Relaxed structures: I-42d CuInSe2(110) on Fm-3m PbTe(110)

2 cells of CuInSe2(110) on 3 of PbTe(110), with [1-10] along [1-1-2]; the film is strained by −2.6% and −2.9% in the plane and +2.8% along its normal. The learned potential PET-MAD placed the film on the substrate, for up to three pairs of terminations. DFT then relaxed up to 6 Å on each side of the interface, with the rest of the substrate held and the rest of the film rigid, and the same atoms of each slab alone.

The interface (22 Cu, 22 In, 30 Pb, 44 Se and 30 Te atoms), relaxed in r2SCAN+rVV10:
148
Lattice="4.6017 6.5078 0 -9.2034 6.5078 0 0 0 60.48" pbc="T T F"
Te -6.905 6.439 7.794
Te -2.303 6.439 7.794
Te 2.298 6.439 7.794
Pb -2.302 3.416 7.971
Pb 2.299 3.416 7.971
Pb -2.302 9.924 7.971
Pb -4.602 6.506 9.901
Pb 0 6.506 9.901
Pb 4.601 6.506 9.901
Te -0.003 3.228 10.024
Te -4.604 9.736 10.024
Te -0.003 9.736 10.024
Pb -2.301 3.254 12.435
Pb 2.301 3.254 12.435
Te -6.902 6.508 12.435
Te -2.301 6.508 12.435
Te 2.301 6.508 12.435
Pb -2.301 9.762 12.435
Pb 0 0 14.736
Te -4.602 3.254 14.736
Te 0 3.254 14.736
Pb -4.602 6.508 14.736
Pb 0 6.508 14.736
Te -4.602 9.762 14.736
Pb -2.301 3.254 17.037
Pb 2.301 3.254 17.037
Te -6.902 6.508 17.037
Te -2.301 6.508 17.037
Te 2.301 6.508 17.037
Pb -2.301 9.762 17.037
Pb 0 0 19.338
Te -4.602 3.254 19.338
Te 0 3.254 19.338
Pb -4.602 6.508 19.338
Pb 0 6.508 19.338
Te -4.602 9.762 19.338
Pb -2.301 3.254 21.638
Pb 2.301 3.254 21.638
Te -6.902 6.508 21.638
Te -2.301 6.508 21.638
Te 2.301 6.508 21.638
Pb -2.301 9.762 21.638
Pb 0 0 23.939
Te -4.602 3.254 23.939
Te 0 3.254 23.939
Pb -4.602 6.508 23.939
Pb 0 6.508 23.939
Te -4.602 9.762 23.939
Pb -2.416 3.238 26.231
Pb -2.377 9.716 26.232
Te -2.384 6.468 26.325
Te 2.393 6.563 26.308
Pb 2.293 3.275 26.367
Te -6.884 6.52 26.481
Te -4.571 9.741 28.223
Pb 0.012 6.451 28.451
Te -0.239 9.813 28.519
Pb -4.681 6.53 28.67
Pb -4.489 12.854 28.671
Te 0.387 3.311 28.863
Se -6.916 6.784 31.044
In 1.979 2.873 31.206
Se -2.376 3.687 31.274
Se -0.182 6.719 31.384
In -0.184 9.28 31.372
Se -4.759 10.259 31.422
Cu -2.265 5.907 31.988
Cu -4.286 12.5 32.004
Cu -6.264 6.09 33.253
Se 3.159 6.821 33.34
Cu 0.866 6.04 33.434
Se -3.893 6.763 33.401
In -1.409 2.909 33.518
Se 1.05 3.667 33.542
Se -1.34 10.229 33.524
In -3.78 9.345 33.596
Se -7.075 6.934 35.386
Se -0.169 6.964 35.403
Cu -0.322 9.353 35.513
In -2.606 6.086 35.568
In 4.29 6.109 35.565
Cu -7.209 9.303 35.558
Se -2.635 3.512 35.721
Se -4.959 10.046 35.78
Se 0.842 3.523 37.53
Se -1.459 10.031 37.53
Cu -1.44 2.842 37.659
In -6.051 6.106 37.658
In 0.852 6.106 37.658
Cu -3.741 9.35 37.659
Se -3.618 6.973 37.787
Se 3.285 6.973 37.787
Se -2.469 3.721 39.633
Se -4.77 10.229 39.633
In 2.001 2.851 39.762
Cu -2.589 6.097 39.765
In -0.3 9.358 39.762
Cu -4.89 12.605 39.765
Se -7.21 6.776 39.889
Se -0.307 6.776 39.889
Se -3.76 6.777 41.737
Se 3.142 6.777 41.737
In -1.449 2.852 41.865
Cu -6.042 6.096 41.867
Cu 0.861 6.096 41.867
In -3.75 9.36 41.865
Se 0.984 3.719 41.994
Se -1.317 10.227 41.994
Se -7.071 6.975 43.841
Se -0.168 6.975 43.841
In -2.601 6.104 43.969
In 4.302 6.104 43.969
Cu -7.191 9.351 43.972
Cu -0.288 9.351 43.972
Se -2.608 3.522 44.097
Se -4.909 10.03 44.097
Se 0.842 3.523 45.945
Se -1.459 10.031 45.945
Cu -1.44 2.842 46.074
In -6.051 6.106 46.072
In 0.852 6.106 46.072
Cu -3.741 9.35 46.074
Se -3.618 6.973 46.202
Se 3.285 6.973 46.202
Se -2.447 3.709 48.047
Se -4.747 10.217 48.047
In 2.013 2.884 48.165
Cu -2.571 6.093 48.163
In -0.288 9.392 48.165
Cu -4.871 12.601 48.163
Se -7.194 6.805 48.329
Se -0.292 6.805 48.329
Se -3.839 6.712 50.099
Se 3.064 6.712 50.099
In -1.433 2.758 50.263
Se 0.946 3.794 50.341
In -3.734 9.265 50.263
Se -1.355 10.302 50.341
Cu -6.246 6.249 50.507
Cu 0.657 6.249 50.507
Cu -6.818 9.074 51.704
Cu 0.084 9.074 51.704
In -2.055 5.935 51.771
In -4.356 12.443 51.771
Se -2.489 3.515 52.493
Se -4.79 10.023 52.493
Se -6.891 6.975 52.675
Se 0.011 6.975 52.675

The strained slab of I-42d CuInSe2(110) alone (22 Cu, 22 In and 44 Se atoms), relaxed in r2SCAN+rVV10:
88
Lattice="4.6017 6.5078 0 -9.2034 6.5078 0 0 0 35.84" pbc="T T F"
Se -7.16 6.606 7.109
Se -0.258 6.606 7.109
Se -2.421 3.632 7.292
Se -4.721 10.14 7.293
In -6.862 8.91 7.992
In 0.04 8.91 7.992
Cu -2.207 5.85 8.08
Cu -4.508 12.358 8.08
Cu -6.25 6.236 9.27
Cu 0.653 6.236 9.27
In -1.352 2.865 9.523
Se -3.842 6.78 9.453
Se 3.061 6.78 9.453
In -3.652 9.373 9.523
Se 1.029 3.826 9.685
Se -1.272 10.334 9.685
Se -7.083 6.956 11.455
Se -0.18 6.956 11.455
In -2.614 6.077 11.629
In 4.289 6.077 11.629
Cu -7.179 9.341 11.626
Cu -0.276 9.341 11.626
Se -2.588 3.499 11.742
Se -4.889 10.007 11.742
Se 0.843 3.521 13.588
Se -1.458 10.029 13.588
Cu -1.439 2.839 13.717
In -6.049 6.103 13.715
In 0.853 6.103 13.715
Cu -3.74 9.347 13.717
Se -3.616 6.971 13.845
Se 3.286 6.971 13.845
Se -2.468 3.718 15.691
Se -4.769 10.226 15.691
In 2.002 2.848 15.819
Cu -2.588 6.095 15.823
In -0.298 9.356 15.819
Cu -4.889 12.602 15.823
Se -7.208 6.773 15.947
Se -0.306 6.773 15.947
Se -3.759 6.775 17.795
Se 3.144 6.775 17.795
In -1.448 2.849 17.923
Cu -6.041 6.093 17.924
Cu 0.862 6.093 17.924
In -3.748 9.357 17.923
Se 0.985 3.717 18.052
Se -1.316 10.225 18.052
Se -7.07 6.972 19.898
Se -0.167 6.972 19.898
In -2.599 6.102 20.027
In 4.303 6.102 20.027
Cu -7.189 9.348 20.03
Cu -0.287 9.348 20.03
Se -2.607 3.519 20.154
Se -4.908 10.027 20.154
Se 0.843 3.521 22.002
Se -1.458 10.029 22.002
Cu -1.439 2.839 22.132
In -6.049 6.103 22.13
In 0.853 6.103 22.13
Cu -3.74 9.347 22.132
Se -3.616 6.971 22.26
Se 3.286 6.971 22.26
Se -2.445 3.706 24.104
Se -4.746 10.214 24.104
In 2.014 2.881 24.223
Cu -2.569 6.09 24.22
In -0.287 9.389 24.223
Cu -4.87 12.598 24.22
Se -7.193 6.802 24.387
Se -0.291 6.802 24.387
Se -3.837 6.709 26.157
Se 3.065 6.709 26.157
In -1.432 2.755 26.32
In -3.733 9.263 26.32
Se 0.947 3.791 26.398
Se -1.354 10.299 26.398
Cu -6.245 6.246 26.565
Cu 0.658 6.246 26.565
In -2.054 5.932 27.829
Cu -6.817 9.072 27.762
Cu 0.086 9.072 27.762
In -4.355 12.44 27.829
Se -2.488 3.513 28.55
Se -4.789 10.021 28.55
Se -6.89 6.972 28.733
Se 0.012 6.972 28.733
